Relaxed structures from a DFT study of the etch step (*Si)(*SiH)2SiH + HF(g) + HF(g) → (*Si)(*SiH)2SiF + HF(g) + H2(g) (HF replacing H, with a second HF as the proton's relay) on Si(110), with one H on each top Si atom

They can include metastable forms, forms that only their symmetry keeps from distorting, and reference structures, such as a clean host or a free molecule. Many lattices were held, and may come from another functional. Learned potentials proposed many of the starting structures, and made any amorphous part.

A slab (2 F, 26 H and 60 Si atoms), relaxed in r2SCAN+rVV10 with the first 24 atoms held:
88
Lattice="11.531 0 0 0 10.8715 0 0 0 27.5" pbc="T T F"
H 0 0.874 6
H 3.844 0.874 6
H 7.687 0.874 6
H 1.922 3.203 6
H 5.766 3.203 6
H 9.609 3.203 6
H 0 6.309 6
H 3.844 6.309 6
H 7.687 6.309 6
H 1.922 8.639 6
H 5.766 8.639 6
H 9.609 8.639 6
Si 0 0 7.214
Si 3.844 0 7.214
Si 7.687 0 7.214
Si 1.922 4.077 7.214
Si 5.766 4.077 7.214
Si 9.609 4.077 7.214
Si 0 5.436 7.214
Si 3.844 5.436 7.214
Si 7.687 5.436 7.214
Si 1.922 9.513 7.214
Si 5.766 9.513 7.214
Si 9.609 9.513 7.214
Si 3.842 1.36 9.126
Si 7.687 1.36 9.126
Si 11.53 1.359 9.126
Si 1.92 2.717 9.125
Si 5.765 2.716 9.123
Si 9.609 2.717 9.126
Si 3.842 6.797 9.125
Si 7.686 6.797 9.125
Si 11.529 6.796 9.126
Si 1.92 8.154 9.127
Si 5.764 8.154 9.126
Si 9.608 8.154 9.126
Si 3.841 -0.001 11.043
Si 7.684 0 11.043
Si 11.527 -0.001 11.043
Si 1.917 4.078 11.041
Si 5.762 4.081 11.036
Si 9.606 4.079 11.043
Si 3.839 5.436 11.041
Si 7.684 5.437 11.04
Si 11.527 5.438 11.044
Si 1.918 9.513 11.045
Si 5.763 9.513 11.045
Si 9.605 9.513 11.044
Si 5.76 2.717 12.949
Si 3.837 1.36 12.961
Si 7.683 1.359 12.962
Si 11.525 1.36 12.96
Si 1.915 2.718 12.956
Si 9.603 2.719 12.96
Si 3.839 6.797 12.959
Si 7.681 6.794 12.96
Si 11.526 6.797 12.963
Si 1.916 8.156 12.964
Si 5.761 8.155 12.965
Si 9.603 8.154 12.962
Si 5.762 4.117 14.835
Si 1.91 4.082 14.866
Si 9.603 4.084 14.871
Si 3.822 5.436 14.874
Si 7.693 5.442 14.882
Si 11.523 5.427 14.871
Si 1.914 9.525 14.872
Si 5.759 9.517 14.878
Si 9.602 9.523 14.871
Si 3.839 10.862 14.869
Si 7.678 10.862 14.87
Si 11.523 10.865 14.869
H 5.783 3.175 16.019
H 3.839 0.868 16.081
H 7.678 0.867 16.082
H 11.523 0.867 16.081
H 1.915 3.208 16.078
H 9.6 3.215 16.086
H 3.828 6.301 16.09
H 7.694 6.32 16.084
H 11.526 6.297 16.086
H 5.757 8.645 16.09
H 1.917 8.654 16.086
H 9.602 8.652 16.085
H 4.781 3.369 17.232
F 4.374 3.68 18.022
F 5.885 5.827 18.031
H 5.279 5.136 18.205

A slab (2 F, 26 H and 60 Si atoms), relaxed in r2SCAN+rVV10 with the first 24 atoms held:
88
Lattice="11.531 0 0 0 10.8715 0 0 0 27.5" pbc="T T F"
H 0 0.874 6
H 3.844 0.874 6
H 7.687 0.874 6
H 1.922 3.203 6
H 5.766 3.203 6
H 9.609 3.203 6
H 0 6.309 6
H 3.844 6.309 6
H 7.687 6.309 6
H 1.922 8.639 6
H 5.766 8.639 6
H 9.609 8.639 6
Si 0 0 7.214
Si 3.844 0 7.214
Si 7.687 0 7.214
Si 1.922 4.077 7.214
Si 5.766 4.077 7.214
Si 9.609 4.077 7.214
Si 0 5.436 7.214
Si 3.844 5.436 7.214
Si 7.687 5.436 7.214
Si 1.922 9.513 7.214
Si 5.766 9.513 7.214
Si 9.609 9.513 7.214
Si 0.001 1.359 9.126
Si 3.843 1.359 9.126
Si 7.688 1.359 9.126
Si 1.922 2.718 9.126
Si 5.765 2.716 9.122
Si 9.61 2.717 9.126
Si 0 6.796 9.125
Si 3.843 6.796 9.127
Si 7.687 6.798 9.124
Si 1.921 8.154 9.127
Si 5.764 8.154 9.127
Si 9.61 8.153 9.125
Si 0.002 -0.001 11.044
Si 3.842 0 11.043
Si 1.921 4.078 11.041
Si 5.765 4.084 11.034
Si 9.61 4.079 11.042
Si 0.001 5.437 11.042
Si 3.842 5.437 11.045
Si 7.688 5.437 11.039
Si 1.923 9.51 11.046
Si 5.763 9.513 11.047
Si 9.61 9.514 11.041
Si 7.687 10.869 11.042
Si 5.765 2.707 12.941
Si 0.001 1.36 12.961
Si 3.836 1.358 12.962
Si 7.692 1.356 12.959
Si 1.919 2.724 12.96
Si 9.61 2.719 12.959
Si 0.001 6.793 12.961
Si 3.847 6.788 12.97
Si 7.685 6.803 12.952
Si 1.923 8.15 12.966
Si 5.761 8.159 12.972
Si 9.613 8.154 12.958
Si 5.774 4.11 14.82
Si 3.84 -0.001 14.876
Si 1.912 4.073 14.882
Si 9.614 4.085 14.869
Si 0.002 5.429 14.87
Si 3.831 5.421 14.892
Si 7.701 5.438 14.864
Si 1.923 9.522 14.872
Si 5.764 9.532 14.881
Si 9.612 9.52 14.867
Si 0.001 10.863 14.869
Si 7.693 10.864 14.87
H 3.825 0.882 16.081
H 7.709 0.874 16.075
H 11.529 0.862 16.082
F 5.814 3.124 16.143
H 1.892 3.189 16.081
H 9.607 3.215 16.083
H 3.858 6.298 16.099
H 7.677 6.305 16.081
H 11.528 6.302 16.082
H 9.612 8.645 16.078
H 1.921 8.65 16.085
H 5.766 8.658 16.093
H 4.641 3.219 17.411
F 3.906 3.466 17.929
H 5.983 0.907 18.003
H 5.541 0.979 18.599

A slab (2 F, 26 H and 60 Si atoms), relaxed in r2SCAN+rVV10 with the first 24 atoms held:
88
Lattice="11.531 0 0 0 10.8715 0 0 0 27.5" pbc="T T F"
H 0 0.874 6
H 3.844 0.874 6
H 7.687 0.874 6
H 1.922 3.203 6
H 5.766 3.203 6
H 9.609 3.203 6
H 0 6.309 6
H 3.844 6.309 6
H 7.687 6.309 6
H 1.922 8.639 6
H 5.766 8.639 6
H 9.609 8.639 6
Si 0 0 7.214
Si 3.844 0 7.214
Si 7.687 0 7.214
Si 1.922 4.077 7.214
Si 5.766 4.077 7.214
Si 9.609 4.077 7.214
Si 0 5.436 7.214
Si 3.844 5.436 7.214
Si 7.687 5.436 7.214
Si 1.922 9.513 7.214
Si 5.766 9.513 7.214
Si 9.609 9.513 7.214
Si 0 1.359 9.126
Si 3.844 1.361 9.123
Si 7.687 1.359 9.126
Si 1.921 2.718 9.126
Si 5.767 2.717 9.124
Si 9.609 2.717 9.126
Si -0.001 6.796 9.126
Si 3.844 6.796 9.126
Si 7.688 6.796 9.126
Si 1.921 8.153 9.125
Si 5.766 8.154 9.126
Si 9.609 8.154 9.127
Si 0 0 11.044
Si 7.686 0 11.045
Si 1.921 4.079 11.042
Si 5.765 4.08 11.038
Si 9.608 4.077 11.043
Si 3.843 5.436 11.042
Si 7.687 5.437 11.043
Si 11.529 5.435 11.042
Si 1.921 9.511 11.043
Si 5.765 9.513 11.045
Si 9.609 9.514 11.045
Si 3.842 10.87 11.037
Si 3.842 1.376 12.943
Si 0.001 1.364 12.959
Si 7.685 1.363 12.96
Si 1.917 2.73 12.966
Si 5.768 2.729 12.961
Si 9.608 2.72 12.962
Si 3.843 6.777 12.971
Si 7.686 6.794 12.964
Si 11.527 6.789 12.963
Si 1.922 8.14 12.954
Si 5.759 8.147 12.961
Si 9.608 8.153 12.961
Si 3.837 10.835 14.814
Si 1.923 4.087 14.886
Si 5.765 4.089 14.876
Si 9.609 4.086 14.872
Si 0 5.425 14.875
Si 3.844 5.429 14.901
Si 7.688 5.427 14.873
Si 1.907 9.509 14.86
Si 5.774 9.517 14.871
Si 9.608 9.522 14.869
Si 7.689 10.868 14.87
Si 11.528 10.866 14.865
H 3.788 0.861 16.026
H 0.008 0.86 16.083
H 7.68 0.864 16.087
H 1.905 3.191 16.081
H 5.796 3.185 16.065
H 9.606 3.21 16.082
H 3.846 6.342 16.077
H 7.689 6.303 16.084
H 11.524 6.305 16.083
H 1.931 8.653 16.084
H 5.751 8.659 16.093
H 9.608 8.654 16.085
H 4.375 1.359 17.335
F 3.929 4.29 17.933
F 4.616 1.77 18.148
H 4.188 3.402 18.086

A slab (2 F, 26 H and 60 Si atoms), relaxed in r2SCAN+rVV10 with the first 24 atoms held:
88
Lattice="11.531 0 0 0 10.8715 0 0 0 27.5" pbc="T T F"
H 0 0.874 6
H 3.844 0.874 6
H 7.687 0.874 6
H 1.922 3.203 6
H 5.766 3.203 6
H 9.609 3.203 6
H 0 6.309 6
H 3.844 6.309 6
H 7.687 6.309 6
H 1.922 8.639 6
H 5.766 8.639 6
H 9.609 8.639 6
Si 0 0 7.214
Si 3.844 0 7.214
Si 7.687 0 7.214
Si 1.922 4.077 7.214
Si 5.766 4.077 7.214
Si 9.609 4.077 7.214
Si 0 5.436 7.214
Si 3.844 5.436 7.214
Si 7.687 5.436 7.214
Si 1.922 9.513 7.214
Si 5.766 9.513 7.214
Si 9.609 9.513 7.214
Si 0 1.36 9.126
Si 3.843 1.36 9.125
Si 7.689 1.36 9.126
Si 1.921 2.718 9.126
Si 5.766 2.716 9.123
Si 9.61 2.718 9.126
Si 0 6.796 9.125
Si 3.844 6.796 9.126
Si 7.687 6.796 9.126
Si 1.922 8.153 9.126
Si 5.766 8.154 9.126
Si 9.609 8.153 9.127
Si 0 0 11.043
Si 7.687 -0.001 11.042
Si 1.92 4.079 11.042
Si 5.765 4.08 11.037
Si 9.609 4.078 11.043
Si -0.001 5.437 11.043
Si 3.842 5.436 11.043
Si 7.688 5.437 11.044
Si 1.921 9.513 11.043
Si 5.766 9.513 11.044
Si 9.609 9.513 11.044
Si 3.844 10.87 11.041
Si 5.764 2.704 12.944
Si 3.838 1.355 12.962
Si 7.691 1.354 12.962
Si 11.53 1.357 12.962
Si 1.919 2.717 12.958
Si 9.609 2.717 12.959
Si -0.001 6.797 12.961
Si 3.844 6.801 12.958
Si 7.686 6.8 12.959
Si 1.92 8.157 12.963
Si 5.765 8.16 12.967
Si 9.609 8.156 12.963
Si 5.764 4.116 14.818
Si 1.917 4.082 14.867
Si 9.61 4.083 14.868
Si 3.828 5.437 14.87
Si 7.699 5.438 14.873
Si 11.529 5.428 14.87
Si 1.921 9.522 14.873
Si 5.764 9.516 14.883
Si 9.608 9.523 14.874
Si 3.845 10.86 14.871
Si 7.683 10.86 14.872
Si 11.53 10.863 14.871
H 5.765 3.193 16.021
H -0.001 0.867 16.082
H 3.842 0.869 16.08
H 7.686 0.869 16.08
H 1.923 3.212 16.082
H 9.605 3.213 16.083
H 3.847 6.299 16.089
H 7.678 6.299 16.091
H 11.53 6.297 16.084
H 1.921 8.648 16.084
H 5.764 8.64 16.09
H 9.607 8.648 16.085
H 5.68 3.864 17.419
F 5.747 6.878 17.964
H 5.705 5.961 18.147
F 5.638 4.274 18.267

A slab (2 F, 26 H and 60 Si atoms), relaxed in r2SCAN+rVV10 with the first 24 atoms held:
88
Lattice="11.531 0 0 0 10.8715 0 0 0 27.5" pbc="T T F"
H 0 0.874 6
H 3.844 0.874 6
H 7.687 0.874 6
H 1.922 3.203 6
H 5.766 3.203 6
H 9.609 3.203 6
H 0 6.309 6
H 3.844 6.309 6
H 7.687 6.309 6
H 1.922 8.639 6
H 5.766 8.639 6
H 9.609 8.639 6
Si 0 0 7.214
Si 3.844 0 7.214
Si 7.687 0 7.214
Si 1.922 4.077 7.214
Si 5.766 4.077 7.214
Si 9.609 4.077 7.214
Si 0 5.436 7.214
Si 3.844 5.436 7.214
Si 7.687 5.436 7.214
Si 1.922 9.513 7.214
Si 5.766 9.513 7.214
Si 9.609 9.513 7.214
Si 0.001 1.359 9.125
Si 3.844 1.36 9.126
Si 7.69 1.359 9.126
Si 1.922 2.717 9.124
Si 5.767 2.716 9.124
Si 9.611 2.718 9.127
Si 0.001 6.796 9.126
Si 3.845 6.798 9.123
Si 7.689 6.796 9.126
Si 1.922 8.154 9.126
Si 5.767 8.154 9.126
Si 9.611 8.154 9.127
Si 0.004 0.002 11.044
Si 3.845 -0.001 11.043
Si 1.923 4.079 11.036
Si 5.769 4.079 11.039
Si 9.614 4.078 11.044
Si 0.003 5.438 11.045
Si 3.845 5.435 11.036
Si 7.692 5.436 11.044
Si 1.923 9.512 11.045
Si 5.768 9.515 11.043
Si 9.615 9.512 11.045
Si 7.692 10.87 11.043
Si 5.769 2.704 12.947
Si 3.847 6.797 12.95
Si 0.008 1.364 12.961
Si 3.838 1.361 12.959
Si 7.697 1.356 12.962
Si 1.924 2.732 12.957
Si 9.616 2.72 12.962
Si 0.006 6.786 12.972
Si 7.693 6.8 12.96
Si 1.923 8.154 12.964
Si 5.768 8.156 12.963
Si 9.619 8.153 12.964
Si 5.772 4.113 14.823
Si 1.926 4.083 14.879
Si 9.622 4.083 14.875
Si 0.009 5.429 14.893
Si 3.839 5.44 14.863
Si 7.707 5.433 14.87
Si 1.926 9.522 14.875
Si 5.766 9.523 14.871
Si 9.618 9.522 14.871
Si 0.007 10.867 14.87
Si 3.846 10.866 14.869
Si 7.693 10.859 14.871
H 5.787 3.219 16.045
H 0.005 0.868 16.084
H 3.85 0.871 16.081
H 7.69 0.864 16.082
H 1.945 3.164 16.054
H 9.604 3.207 16.085
H 3.886 6.316 16.07
H 7.679 6.296 16.089
H 11.529 6.309 16.097
H 1.928 8.649 16.087
H 5.759 8.651 16.084
H 9.618 8.651 16.085
H 4.74 3.506 17.212
F 2.12 5.226 17.904
F 4.209 3.601 17.984
H 2.857 4.656 17.985
